Relaxed structures: GaAs/AlAs on AlAs0.875Sb0.125(001)

Each layer is strained to the substrate's lattice, and an alloy is one quasirandom cell.

A superlattice of the two layers (Al6As12Ga6), relaxed in r2SCAN:
24
Lattice="4.0503 0 0 0 4.0503 0 0 0 33.5579" pbc="T T T"
Ga 0 0 0.69
As 2.025 0 2.088
Ga 2.025 2.025 3.485
As 0 2.025 4.881
Ga 0 0 6.278
As 2.025 0 7.674
Ga 2.025 2.025 9.07
As 0 2.025 10.464
Ga 0 0 11.859
As 2.025 0 13.254
Ga 2.025 2.025 14.65
As 0 2.025 16.053
Al 0 0 17.447
As 2.025 0 18.846
Al 2.025 2.025 20.246
As 0 2.025 21.646
Al 0 0 23.047
As 2.025 0 24.447
Al 2.025 2.025 25.848
As 0 2.025 27.248
Al 0 0 28.649
As 2.025 0 30.05
Al 2.025 2.025 31.449
As 0 2.025 32.843
